Relaxed structures from a DFT study of Sn on S's site in free-standing monolayer 1T-HfS2

They can include metastable forms and reference structures, such as a clean host or a free molecule. Learned potentials proposed many of the starting structures, and made any amorphous part.

A slab (Hf36S71Sn, net moment 2 μB), relaxed in HSE06:
108
Lattice="21.8967 0 0 -10.9484 18.9631 0 0 0 19" pbc="T T F"
S 1.846 1.039 7.657
S 20.052 1.039 7.656
S 5.49 1.059 7.73
S 16.408 1.059 7.73
S 0.001 4.239 7.653
S 3.686 4.234 7.703
S 18.211 4.234 7.701
S -1.837 7.384 7.729
S 1.838 7.384 7.729
S 0.001 10.538 7.749
S -7.296 16.84 7.731
S 7.297 16.84 7.731
S 10.949 16.818 7.708
S -3.646 16.854 7.75
S 3.647 16.854 7.75
S 9.129 1.06 7.761
S 12.768 1.061 7.761
S 7.308 4.218 7.766
S 10.949 4.22 7.779
S 14.59 4.218 7.765
S 5.482 7.379 7.766
S 9.127 7.376 7.784
S 12.77 7.376 7.784
S 16.415 7.379 7.765
S -3.658 10.536 7.761
S 3.659 10.536 7.761
S 7.305 10.532 7.779
S 10.949 10.532 7.784
S 14.593 10.532 7.779
S -5.477 13.687 7.761
S -1.827 13.694 7.759
S 1.828 13.694 7.759
S 5.479 13.687 7.761
S 9.124 13.687 7.767
S 12.774 13.687 7.767
S 0.001 16.859 7.759
Hf 1.83 3.164 9.023
Hf 20.065 3.164 9.02
Hf -10.947 18.961 9.033
Hf 0.001 6.328 9.142
Hf -7.292 18.959 9.145
Hf 7.294 18.96 9.144
Hf 7.3 0.001 9.178
Hf 10.949 0.001 9.196
Hf 14.598 0.001 9.178
Hf 5.465 3.155 9.18
Hf 9.12 3.162 9.205
Hf 12.776 3.162 9.205
Hf 16.43 3.156 9.179
Hf -3.641 6.316 9.179
Hf 3.644 6.316 9.18
Hf 7.297 6.318 9.205
Hf 10.949 6.32 9.219
Hf 14.601 6.319 9.205
Hf -5.474 9.478 9.205
Hf -1.825 9.481 9.177
Hf 1.827 9.481 9.177
Hf 5.475 9.478 9.206
Hf 9.124 9.482 9.219
Hf 12.774 9.482 9.219
Hf -7.302 12.645 9.206
Hf -3.65 12.641 9.197
Hf 0.001 12.642 9.188
Hf 3.652 12.641 9.197
Hf 7.303 12.645 9.206
Hf 10.948 12.646 9.206
Hf -9.124 15.813 9.181
Hf -5.475 15.801 9.179
Hf -1.824 15.802 9.188
Hf 1.826 15.802 9.188
Hf 5.476 15.802 9.179
Hf 9.126 15.814 9.181
S 3.597 2.105 10.559
S 7.284 2.102 10.621
S 10.949 2.103 10.635
S 14.614 2.102 10.621
S 18.302 2.106 10.557
S -1.795 5.221 10.556
S 1.796 5.221 10.558
S 5.456 5.257 10.62
S 9.118 5.264 10.644
S 12.78 5.264 10.644
S 16.442 5.256 10.619
S -3.637 8.416 10.62
S 0.001 8.41 10.599
S 3.638 8.416 10.621
S 7.293 8.424 10.644
S 14.605 8.424 10.644
S -5.47 11.59 10.635
S -1.822 11.582 10.62
S 1.823 11.582 10.621
S 5.472 11.59 10.635
S 9.124 11.596 10.645
S 12.773 11.596 10.645
S 0.001 14.749 10.622
S -7.301 14.765 10.622
S -3.652 14.754 10.621
S 3.654 14.754 10.621
S 7.303 14.765 10.622
S 10.949 14.77 10.621
S -5.487 17.918 10.6
S -1.83 17.91 10.621
S 1.832 17.91 10.621
S 5.489 17.918 10.6
S -9.145 17.956 10.562
S 9.146 17.956 10.562
S 10.949 8.428 10.653
Sn 0.001 2.108 11.347

A slab (Hf36S71Sn), relaxed in HSE06:
108
Lattice="21.8967 0 0 -10.9484 18.9631 0 0 0 19" pbc="T T F"
S -0.002 4.249 7.642
S 1.843 1.027 7.668
S 20.054 1.03 7.674
S 3.701 4.245 7.712
S 18.198 4.244 7.719
S 5.491 1.056 7.756
S 9.13 1.061 7.795
S 12.766 1.062 7.795
S 16.406 1.057 7.759
S 7.312 4.222 7.798
S 10.949 4.224 7.818
S 14.586 4.222 7.801
S -1.844 7.389 7.759
S 1.843 7.389 7.756
S 5.485 7.383 7.803
S 9.129 7.381 7.828
S 12.77 7.381 7.83
S 16.413 7.382 7.808
S -3.662 10.536 7.806
S -0.001 10.539 7.788
S 3.661 10.537 7.803
S 7.306 10.533 7.828
S 10.949 10.534 7.837
S 14.591 10.533 7.831
S -5.481 13.685 7.809
S -1.829 13.691 7.802
S 1.828 13.692 7.801
S 5.48 13.685 7.806
S 9.124 13.686 7.818
S 12.773 13.687 7.82
S -7.299 16.834 7.77
S -3.648 16.85 7.788
S 7.299 16.836 7.769
S 10.949 16.812 7.753
S 0 16.857 7.797
S 3.647 16.85 7.787
Hf 1.836 3.168 8.995
Hf 20.062 3.166 9.006
Hf 0.001 0.004 9.064
Hf 7.3 0.001 9.209
Hf 10.948 0.002 9.233
Hf 14.597 0.001 9.209
Hf 5.464 3.154 9.203
Hf 9.119 3.162 9.241
Hf 12.777 3.162 9.242
Hf 16.433 3.154 9.207
Hf -3.643 6.316 9.215
Hf 0 6.326 9.152
Hf 3.644 6.317 9.21
Hf 7.297 6.318 9.243
Hf 14.6 6.318 9.246
Hf -1.826 9.481 9.216
Hf 1.826 9.481 9.214
Hf 5.476 9.479 9.25
Hf -3.652 12.641 9.243
Hf 0 12.642 9.23
Hf 3.652 12.641 9.241
Hf -9.128 15.818 9.231
Hf -5.477 15.802 9.221
Hf -1.825 15.802 9.228
Hf 1.825 15.802 9.227
Hf 5.477 15.801 9.219
Hf 9.127 15.819 9.229
Hf -7.291 18.959 9.172
Hf 7.291 18.959 9.177
Hf 10.949 6.32 9.263
Hf 9.123 9.483 9.269
Hf 12.773 9.483 9.271
Hf 16.421 9.479 9.253
Hf -7.304 12.648 9.258
Hf 7.304 12.648 9.256
Hf 10.948 12.648 9.26
S 3.583 2.115 10.568
S 18.311 2.113 10.573
S -1.783 5.199 10.57
S 1.786 5.197 10.565
S 5.45 5.252 10.649
S 0.001 8.397 10.626
S -5.49 17.925 10.634
S 5.488 17.922 10.634
S -9.143 17.971 10.597
S 9.143 17.967 10.597
S 7.279 2.103 10.651
S 10.948 2.103 10.67
S 14.617 2.102 10.652
S 9.115 5.261 10.684
S 12.781 5.261 10.685
S 16.446 5.252 10.654
S -3.632 8.409 10.661
S 3.633 8.408 10.657
S 7.29 8.42 10.689
S 10.948 8.425 10.702
S 14.606 8.42 10.692
S -5.469 11.588 10.684
S -1.82 11.578 10.663
S 1.821 11.578 10.661
S 5.469 11.588 10.681
S 9.122 11.596 10.697
S 12.773 11.596 10.698
S 0 14.749 10.662
S -7.3 14.769 10.67
S -3.652 14.756 10.664
S 3.653 14.755 10.662
S 7.3 14.768 10.668
S 10.948 14.776 10.673
S -1.833 17.913 10.656
S 1.832 17.912 10.656
Sn 0.003 2.119 11.358

A slab (Hf36S71Sn, charge -1, net moment 1 μB), relaxed in r2SCAN+rVV10:
108
Lattice="21.7999 0 0 -10.8999 18.8793 0 0 0 19" pbc="T T F"
S 1.84 1.027 7.747
S 5.455 1.034 7.72
S 9.086 1.042 7.711
S 12.717 1.042 7.708
S 16.349 1.039 7.71
S 19.982 1.03 7.748
S 0.008 4.197 7.737
S 3.622 4.181 7.734
S 7.268 4.194 7.713
S 10.895 4.199 7.708
S 14.522 4.195 7.699
S 18.146 4.205 7.696
S -1.814 7.342 7.715
S 1.817 7.337 7.734
S 5.435 7.339 7.731
S 9.075 7.349 7.715
S 12.71 7.35 7.703
S 16.35 7.351 7.706
S -3.629 10.488 7.719
S 0.004 10.483 7.729
S 3.632 10.485 7.735
S 7.26 10.495 7.734
S 10.894 10.501 7.721
S 14.531 10.495 7.719
S -5.446 13.635 7.723
S -1.812 13.628 7.723
S 1.822 13.628 7.729
S 5.451 13.636 7.737
S 12.718 13.647 7.731
S 9.081 13.656 7.741
S -7.256 16.783 7.733
S -3.629 16.775 7.723
S 0.005 16.775 7.719
S 3.638 16.775 7.726
S 7.268 16.785 7.742
S 10.905 16.823 7.765
Hf 5.413 3.132 9.148
Hf 9.067 3.144 9.145
Hf 12.724 3.148 9.138
Hf 16.369 3.145 9.14
Hf 19.971 3.142 9.116
Hf 7.257 6.282 9.148
Hf 10.897 6.29 9.139
Hf 14.534 6.29 9.128
Hf 18.171 6.275 9.149
Hf 12.717 9.446 9.146
Hf 16.35 9.434 9.149
Hf 3.642 -0.001 9.199
Hf 7.268 0.003 9.159
Hf 10.902 0.004 9.154
Hf 14.538 0.007 9.154
Hf 18.167 0.017 9.185
Hf 0.021 0.08 9.245
Hf 1.794 3.098 9.19
Hf -0.01 6.275 9.168
Hf 3.618 6.261 9.173
Hf -1.818 9.427 9.161
Hf 1.817 9.424 9.172
Hf 5.447 9.431 9.17
Hf 9.081 9.443 9.158
Hf -7.275 12.605 9.16
Hf -3.636 12.582 9.163
Hf 0.002 12.58 9.164
Hf 3.637 12.583 9.174
Hf 7.275 12.601 9.175
Hf 10.903 12.607 9.16
Hf -5.454 15.732 9.168
Hf -1.816 15.731 9.155
Hf 1.821 15.733 9.16
Hf 5.461 15.739 9.175
Hf -9.095 15.783 9.169
Hf 9.104 15.778 9.183
S 3.68 2.077 10.624
S 7.28 2.096 10.588
S 10.902 2.1 10.578
S 14.523 2.103 10.582
S 18.129 2.098 10.6
S 1.799 5.234 10.619
S 5.454 5.236 10.597
S 9.084 5.244 10.584
S 12.716 5.248 10.575
S 16.338 5.247 10.579
S -1.825 5.253 10.597
S -3.641 8.388 10.589
S -0.006 8.39 10.603
S 3.632 8.382 10.607
S 7.27 8.384 10.595
S 10.901 8.389 10.584
S 14.528 8.386 10.58
S -5.45 11.532 10.59
S -1.817 11.532 10.598
S 1.816 11.534 10.605
S 5.452 11.534 10.606
S 9.089 11.538 10.601
S 12.716 11.537 10.594
S -7.258 14.678 10.603
S -3.624 14.677 10.598
S 0.002 14.681 10.597
S 3.63 14.683 10.605
S 7.267 14.688 10.613
S 10.905 14.69 10.612
S -9.038 17.819 10.642
S -5.42 17.818 10.611
S -1.807 17.827 10.592
S 1.816 17.831 10.592
S 5.433 17.833 10.607
S 9.065 17.849 10.638
Sn -0.044 2.149 11.304

A slab (Hf36S71Sn, charge -1, net moment 3 μB), relaxed in r2SCAN+rVV10:
108
Lattice="21.7999 0 0 -10.8999 18.8793 0 0 0 19" pbc="T T F"
S 1.838 1.035 7.666
S 19.963 1.034 7.667
S 5.463 1.052 7.723
S 9.088 1.052 7.746
S 12.714 1.052 7.746
S 16.34 1.051 7.724
S 0.001 4.219 7.663
S 3.663 4.211 7.686
S 7.272 4.198 7.748
S 10.901 4.199 7.75
S 14.53 4.196 7.747
S 18.139 4.21 7.685
S -1.825 7.35 7.72
S 5.455 7.345 7.749
S 16.347 7.345 7.747
S 1.828 7.35 7.722
S -3.638 10.49 7.747
S 0.001 10.491 7.733
S 3.641 10.49 7.748
S -1.819 13.633 7.748
S 1.821 13.633 7.748
S 10.901 16.748 7.695
S -7.264 16.767 7.727
S -3.631 16.779 7.736
S 0.001 16.783 7.747
S 3.633 16.779 7.736
S 7.266 16.767 7.729
S 9.085 7.344 7.76
S 12.716 7.343 7.757
S 7.271 10.488 7.756
S 10.9 10.489 7.763
S 14.531 10.488 7.754
S -5.452 13.629 7.751
S 5.454 13.629 7.752
S 9.084 13.63 7.757
S 12.717 13.63 7.756
Hf 1.826 3.152 9.037
Hf 19.974 3.151 9.037
Hf 10.902 18.871 9.044
Hf 0.001 6.297 9.143
Hf -7.261 18.876 9.147
Hf 7.264 18.877 9.149
Hf 7.267 0.002 9.174
Hf 10.901 0.001 9.186
Hf 14.536 0.002 9.175
Hf 5.438 3.142 9.175
Hf 9.079 3.147 9.189
Hf 12.722 3.147 9.189
Hf 16.361 3.143 9.174
Hf -3.624 6.285 9.172
Hf 3.626 6.286 9.174
Hf 7.264 6.29 9.188
Hf 10.901 6.292 9.196
Hf 14.538 6.291 9.186
Hf -5.447 9.435 9.191
Hf -1.817 9.436 9.172
Hf 1.819 9.436 9.173
Hf 5.45 9.435 9.193
Hf 9.084 9.439 9.201
Hf 12.718 9.44 9.199
Hf -7.269 12.59 9.197
Hf -3.634 12.584 9.19
Hf 0.001 12.584 9.182
Hf 3.636 12.585 9.19
Hf 7.272 12.59 9.197
Hf 10.901 12.591 9.196
Hf -9.086 15.744 9.182
Hf -5.452 15.732 9.178
Hf -1.817 15.733 9.182
Hf 1.819 15.733 9.183
Hf 5.454 15.733 9.179
Hf 9.087 15.746 9.182
S 3.587 2.096 10.57
S 7.255 2.095 10.624
S 10.901 2.095 10.624
S 14.548 2.095 10.624
S 18.214 2.096 10.57
S -1.79 5.204 10.567
S 1.791 5.204 10.568
S 5.437 5.236 10.615
S 9.079 5.241 10.63
S 12.724 5.242 10.629
S 16.365 5.236 10.614
S -3.623 8.378 10.623
S 0.001 8.375 10.601
S 3.625 8.379 10.625
S 7.263 8.385 10.633
S 10.902 8.389 10.643
S 14.54 8.385 10.63
S -5.446 11.536 10.628
S -1.814 11.531 10.618
S 1.816 11.531 10.619
S 5.448 11.537 10.629
S 9.085 11.541 10.637
S 12.718 11.54 10.636
S -7.269 14.696 10.63
S -3.635 14.686 10.62
S 0.001 14.683 10.625
S 3.636 14.686 10.621
S 7.271 14.696 10.631
S 10.902 14.699 10.624
S -5.461 17.839 10.605
S -1.82 17.832 10.618
S 1.821 17.832 10.618
S 5.462 17.838 10.606
S -9.102 17.874 10.574
S 9.105 17.874 10.576
Sn 0.002 2.099 11.337

A slab (Hf36S71Sn, charge -1, net moment 1 μB), relaxed in HSE06:
108
Lattice="21.8967 0 0 -10.9484 18.9631 0 0 0 19" pbc="T T F"
S 5.468 1.033 7.703
S 9.123 1.044 7.682
S 12.774 1.044 7.683
S 16.429 1.035 7.706
S -0.003 4.208 7.728
S 3.653 4.207 7.695
S 7.307 4.217 7.679
S 10.948 4.219 7.677
S 14.589 4.217 7.682
S 18.242 4.208 7.702
S -1.824 7.366 7.715
S 1.822 7.366 7.714
S 5.462 7.376 7.7
S 9.121 7.388 7.685
S 12.774 7.389 7.687
S 16.431 7.378 7.702
S -3.647 10.533 7.715
S 0 10.526 7.716
S 3.645 10.533 7.714
S 7.295 10.547 7.713
S 14.6 10.547 7.715
S 10.947 10.557 7.71
S -5.475 13.698 7.724
S -1.826 13.685 7.713
S 1.826 13.686 7.713
S 5.475 13.7 7.724
S 9.123 13.722 7.739
S 12.773 13.721 7.739
S -3.654 16.844 7.711
S 0 16.844 7.699
S 3.654 16.845 7.712
S -7.299 16.864 7.745
S 7.299 16.865 7.746
S 1.831 1.022 7.755
S 20.066 1.027 7.763
S 10.948 16.922 7.795
Hf 7.296 0.005 9.131
Hf 10.947 0.002 9.121
Hf 14.598 0.004 9.133
Hf 1.825 3.127 9.137
Hf 5.449 3.149 9.112
Hf 20.069 3.13 9.148
Hf 9.113 3.16 9.107
Hf 12.78 3.16 9.109
Hf 16.443 3.15 9.117
Hf -0.001 6.291 9.15
Hf 3.644 6.296 9.142
Hf 7.295 6.314 9.111
Hf 10.946 6.32 9.107
Hf 14.598 6.315 9.114
Hf 18.249 6.298 9.144
Hf 5.475 9.478 9.14
Hf 9.122 9.489 9.132
Hf 12.772 9.49 9.132
Hf 16.42 9.479 9.143
Hf 0 12.635 9.148
Hf -1.828 15.802 9.139
Hf 1.827 15.802 9.138
Hf 3.648 0.011 9.203
Hf 18.248 0.01 9.204
Hf -1.825 9.465 9.15
Hf 1.824 9.464 9.151
Hf -3.654 12.639 9.154
Hf 3.653 12.638 9.153
Hf -7.31 12.666 9.16
Hf 7.309 12.664 9.159
Hf 10.948 12.668 9.156
Hf -5.485 15.808 9.166
Hf 5.484 15.807 9.168
Hf -9.146 15.863 9.183
Hf 9.145 15.863 9.183
Hf 0.002 0.122 9.302
S 10.947 2.11 10.542
S 9.126 5.268 10.545
S 12.767 5.268 10.546
S 3.713 2.111 10.598
S 7.317 2.111 10.55
S 14.577 2.11 10.553
S 18.183 2.111 10.602
S -1.822 5.261 10.591
S 1.821 5.254 10.587
S 5.486 5.263 10.557
S 16.408 5.265 10.561
S -3.654 8.418 10.577
S 0 8.421 10.582
S 3.653 8.416 10.575
S 7.304 8.42 10.561
S 10.947 8.422 10.556
S 14.59 8.421 10.563
S -5.474 11.581 10.582
S -1.824 11.581 10.582
S 1.824 11.581 10.581
S 5.473 11.58 10.581
S 9.125 11.585 10.582
S 12.77 11.585 10.583
S -7.289 14.745 10.602
S -3.638 14.744 10.584
S 0 14.746 10.574
S 3.638 14.744 10.584
S 7.289 14.745 10.602
S 10.948 14.754 10.613
S -5.438 17.907 10.597
S -1.816 17.911 10.562
S 1.815 17.91 10.563
S 5.439 17.907 10.599
S -9.076 17.91 10.656
S 9.079 17.911 10.656
Sn 0.003 2.166 11.323

A slab (Hf36S71Sn, charge -2), relaxed in r2SCAN+rVV10:
108
Lattice="21.7999 0 0 -10.8999 18.8793 0 0 0 19" pbc="T T F"
S 9.075 1.035 7.708
S 12.724 1.036 7.706
S 16.369 1.033 7.749
S 7.252 4.182 7.705
S 10.9 4.186 7.687
S 14.548 4.182 7.703
S 5.429 7.339 7.709
S 9.076 7.339 7.676
S 12.725 7.34 7.676
S 16.372 7.34 7.71
S -3.618 10.489 7.72
S 0 10.483 7.737
S 3.618 10.488 7.717
S 7.258 10.493 7.695
S 10.901 10.496 7.68
S 14.543 10.494 7.698
S -5.442 13.645 7.718
S -1.816 13.633 7.72
S 1.815 13.633 7.718
S 5.443 13.645 7.714
S 9.078 13.652 7.71
S 12.724 13.653 7.712
S -3.638 16.782 7.731
S -0.001 16.777 7.713
S 3.637 16.782 7.726
S 5.432 1.033 7.753
S 3.588 4.171 7.783
S 18.214 4.172 7.782
S -1.794 7.337 7.759
S 1.795 7.336 7.759
S -7.263 16.802 7.757
S 7.264 16.803 7.753
S 10.901 16.831 7.784
S 1.818 1.048 7.859
S 19.984 1.049 7.858
S 0.001 4.198 7.861
Hf 10.9 0.007 9.147
Hf 9.062 3.145 9.13
Hf 12.736 3.145 9.129
Hf 7.249 6.283 9.118
Hf 10.9 6.287 9.102
Hf 14.551 6.283 9.117
Hf -5.438 9.423 9.14
Hf 5.439 9.423 9.137
Hf 9.078 9.442 9.11
Hf 12.722 9.443 9.111
Hf -7.275 12.604 9.141
Hf 7.276 12.604 9.138
Hf 10.9 12.606 9.122
Hf 7.252 0.009 9.175
Hf 14.549 0.01 9.171
Hf 5.392 3.14 9.17
Hf 16.407 3.141 9.167
Hf -3.599 6.246 9.176
Hf 3.6 6.246 9.176
Hf -1.817 9.422 9.186
Hf 1.818 9.421 9.185
Hf -3.639 12.582 9.162
Hf 0.001 12.58 9.16
Hf 3.64 12.583 9.157
Hf -5.465 15.74 9.18
Hf -1.821 15.735 9.156
Hf 1.823 15.735 9.154
Hf 5.467 15.741 9.175
Hf -9.107 15.785 9.177
Hf 9.108 15.785 9.174
Hf 3.61 0.013 9.253
Hf 18.191 0.014 9.251
Hf 0 6.267 9.256
Hf 0 0.063 9.36
Hf -1.762 3.115 9.361
Hf 1.762 3.116 9.362
S 10.9 8.388 10.544
S 7.294 2.103 10.595
S 10.901 2.104 10.566
S 14.507 2.103 10.591
S 5.472 5.255 10.598
S 9.089 5.252 10.555
S 12.712 5.252 10.554
S 16.329 5.254 10.597
S -3.652 8.409 10.604
S 0.001 8.436 10.644
S 3.653 8.41 10.603
S 7.278 8.389 10.56
S 14.522 8.387 10.561
S -5.456 11.533 10.579
S 5.457 11.534 10.575
S 9.089 11.527 10.562
S 12.71 11.527 10.563
S -1.818 11.55 10.604
S 1.821 11.551 10.601
S -7.258 14.659 10.603
S -3.623 14.677 10.6
S 0.001 14.686 10.592
S 3.625 14.677 10.596
S 7.257 14.659 10.599
S 10.899 14.66 10.602
S -5.409 17.808 10.637
S -1.803 17.828 10.593
S 1.805 17.829 10.591
S 5.409 17.808 10.632
S 3.723 2.076 10.7
S 18.077 2.076 10.697
S -1.842 5.33 10.702
S 1.843 5.331 10.703
S -9.02 17.766 10.702
S 9.019 17.765 10.7
Sn 0.001 2.096 11.324

A slab (Hf36S71Sn, charge -2, net moment 2 μB), relaxed in r2SCAN+rVV10:
108
Lattice="21.7999 0 0 -10.8999 18.8793 0 0 0 19" pbc="T T F"
S 5.454 1.035 7.717
S 9.085 1.043 7.708
S 12.717 1.043 7.696
S 16.351 1.039 7.706
S 19.984 1.031 7.744
S 0.008 4.192 7.736
S 3.626 4.182 7.732
S 7.268 4.195 7.711
S 10.894 4.199 7.701
S 14.523 4.196 7.692
S 18.148 4.204 7.692
S -1.814 7.341 7.711
S 1.818 7.335 7.723
S 5.436 7.339 7.728
S 9.075 7.351 7.702
S 12.711 7.353 7.699
S 16.35 7.351 7.694
S -3.628 10.489 7.713
S 0.003 10.483 7.721
S 3.634 10.485 7.726
S 7.26 10.497 7.727
S 10.895 10.505 7.716
S 14.531 10.498 7.713
S -5.447 13.638 7.723
S -1.813 13.628 7.711
S 1.822 13.63 7.723
S 5.453 13.637 7.723
S 9.083 13.66 7.741
S 12.718 13.651 7.727
S -7.258 16.785 7.738
S -3.631 16.775 7.721
S 0.005 16.775 7.713
S 3.638 16.776 7.719
S 7.271 16.786 7.739
S 1.837 1.027 7.753
S 10.905 16.827 7.771
Hf 10.904 0.001 9.149
Hf 14.538 0.005 9.148
Hf 9.069 3.146 9.141
Hf 12.722 3.148 9.133
Hf 16.366 3.146 9.133
Hf 19.968 3.14 9.121
Hf 7.26 6.285 9.147
Hf 10.896 6.293 9.136
Hf 14.532 6.293 9.125
Hf 18.169 6.278 9.145
Hf -5.45 9.437 9.146
Hf 12.716 9.449 9.144
Hf 3.644 -0.002 9.206
Hf 7.272 0.001 9.158
Hf 18.166 0.017 9.186
Hf 1.801 3.102 9.185
Hf 5.417 3.132 9.151
Hf -0.007 6.275 9.165
Hf 3.622 6.265 9.172
Hf -1.817 9.427 9.155
Hf 1.817 9.426 9.166
Hf 5.448 9.433 9.167
Hf 9.081 9.445 9.153
Hf -7.274 12.604 9.16
Hf -3.633 12.58 9.16
Hf 0.003 12.578 9.159
Hf 3.638 12.582 9.167
Hf 7.275 12.602 9.171
Hf 10.901 12.608 9.162
Hf -5.452 15.729 9.17
Hf -1.814 15.728 9.153
Hf 1.823 15.73 9.155
Hf 5.461 15.736 9.17
Hf -9.095 15.781 9.177
Hf 9.102 15.78 9.185
Hf 0.019 0.083 9.256
S 3.683 2.079 10.628
S 7.284 2.095 10.589
S 10.903 2.099 10.576
S 14.522 2.102 10.577
S 18.123 2.097 10.6
S 1.801 5.23 10.617
S 5.456 5.237 10.603
S 9.087 5.243 10.581
S 12.716 5.247 10.577
S 16.339 5.245 10.574
S -1.824 5.251 10.6
S -3.639 8.386 10.588
S -0.005 8.388 10.6
S 3.632 8.381 10.605
S 7.27 8.384 10.595
S 10.902 8.388 10.582
S 14.529 8.385 10.578
S -5.448 11.53 10.597
S -1.815 11.529 10.594
S 1.816 11.532 10.608
S 5.452 11.532 10.602
S 9.087 11.537 10.607
S 12.717 11.534 10.594
S -7.255 14.676 10.609
S -3.622 14.675 10.599
S 0.004 14.679 10.594
S 3.63 14.681 10.602
S 7.265 14.687 10.614
S 10.904 14.688 10.618
S -5.417 17.817 10.614
S -1.804 17.825 10.597
S 1.816 17.829 10.587
S 5.43 17.831 10.611
S 9.061 17.847 10.643
S -9.036 17.82 10.654
Sn -0.04 2.15 11.308

A slab (Hf36S71Sn, charge -2, net moment 4 μB), relaxed in r2SCAN+rVV10:
108
Lattice="21.7999 0 0 -10.8999 18.8793 0 0 0 19" pbc="T T F"
S 1.833 1.039 7.672
S 19.964 1.036 7.665
S 5.462 1.054 7.719
S 12.713 1.055 7.746
S 16.338 1.053 7.727
S 0.001 4.218 7.664
S 3.659 4.214 7.69
S 18.139 4.211 7.692
S 16.344 7.345 7.75
S -1.826 7.35 7.726
S 1.827 7.351 7.722
S -3.64 10.49 7.746
S 0 10.492 7.738
S 3.641 10.49 7.75
S -1.819 13.634 7.746
S 5.453 13.629 7.75
S -7.265 16.769 7.72
S -3.632 16.781 7.736
S 0.001 16.784 7.746
S 3.63 16.78 7.739
S 7.265 16.769 7.724
S 10.897 16.751 7.693
S 9.088 1.056 7.751
S 7.273 4.201 7.75
S 10.899 4.202 7.76
S 14.528 4.2 7.75
S 5.457 7.346 7.758
S 9.086 7.344 7.766
S 12.715 7.344 7.77
S 7.269 10.488 7.763
S 10.9 10.486 7.767
S 14.528 10.487 7.761
S -5.453 13.629 7.752
S 1.819 13.634 7.753
S 9.084 13.628 7.759
S 12.715 13.628 7.751
Hf 1.829 3.153 9.048
Hf 19.977 3.15 9.05
Hf 0 6.294 9.149
Hf -7.262 18.877 9.146
Hf 10.901 18.868 9.052
Hf 7.267 0.002 9.176
Hf 10.902 0.003 9.192
Hf 14.537 0.003 9.178
Hf 18.165 0.001 9.151
Hf 5.441 3.143 9.177
Hf 9.08 3.148 9.197
Hf 12.724 3.147 9.198
Hf 16.363 3.143 9.178
Hf -3.623 6.284 9.177
Hf 3.626 6.286 9.178
Hf 7.264 6.291 9.2
Hf 10.902 6.292 9.21
Hf 14.538 6.291 9.199
Hf -5.446 9.434 9.198
Hf -1.817 9.436 9.178
Hf 1.818 9.436 9.179
Hf 5.449 9.436 9.201
Hf 9.084 9.44 9.211
Hf 12.719 9.44 9.21
Hf -7.269 12.589 9.198
Hf -3.634 12.584 9.193
Hf 0.001 12.584 9.187
Hf 3.636 12.585 9.195
Hf 7.271 12.591 9.202
Hf 10.901 12.59 9.201
Hf -9.085 15.744 9.179
Hf -5.452 15.733 9.177
Hf -1.817 15.733 9.186
Hf 1.819 15.734 9.187
Hf 5.454 15.734 9.18
Hf 9.086 15.745 9.181
S 3.589 2.095 10.577
S 7.254 2.094 10.628
S 10.901 2.095 10.637
S 14.55 2.093 10.629
S 18.212 2.095 10.582
S -1.79 5.207 10.581
S 1.795 5.206 10.575
S 5.436 5.234 10.627
S 9.08 5.239 10.642
S 12.725 5.24 10.647
S 16.368 5.234 10.622
S -3.62 8.379 10.629
S 0.001 8.376 10.612
S 3.624 8.379 10.631
S 7.263 8.387 10.648
S 14.541 8.387 10.647
S -5.446 11.539 10.638
S -1.813 11.532 10.623
S 1.816 11.533 10.63
S 5.45 11.538 10.636
S 9.085 11.544 10.649
S 12.72 11.543 10.643
S -7.268 14.698 10.63
S -3.636 14.688 10.628
S 0.001 14.684 10.63
S 3.637 14.688 10.63
S 7.272 14.698 10.632
S 10.902 14.701 10.629
S -5.461 17.838 10.605
S -1.821 17.832 10.627
S 1.823 17.831 10.623
S 5.463 17.838 10.613
S -9.101 17.872 10.579
S 9.105 17.869 10.579
S 10.903 8.39 10.655
Sn -0.006 2.102 11.336
